Relaxed crystal structures

Ca2TiO4 (I4/mmm), relaxed in r2SCAN+rVV10:
{"group": "I4/mmm", "cell": {"a": 3.805, "c": 11.855}, "sites": [["Ti", "2a", 0, 0, 0], ["O", "4c", 0, 0.5, 0], ["O", "4e", 0, 0, 0.1659], ["Ca", "4e", 0, 0, 0.3539]]}

Sr2GeO4 (I4/mmm), relaxed in r2SCAN+rVV10:
{"group": "I4/mmm", "cell": {"a": 3.824, "c": 12.322}, "sites": [["Ge", "2a", 0, 0, 0], ["O", "4c", 0, 0.5, 0], ["O", "4e", 0, 0, 0.1542], ["Sr", "4e", 0, 0, 0.3554]]}

La2ZnO4 (I4/mmm), relaxed in r2SCAN+rVV10:
{"group": "I4/mmm", "cell": {"a": 3.895, "c": 12.645}, "sites": [["Zn", "2a", 0, 0, 0], ["O", "4c", 0, 0.5, 0], ["O", "4e", 0, 0, 0.1813], ["La", "4e", 0, 0, 0.3629]]}
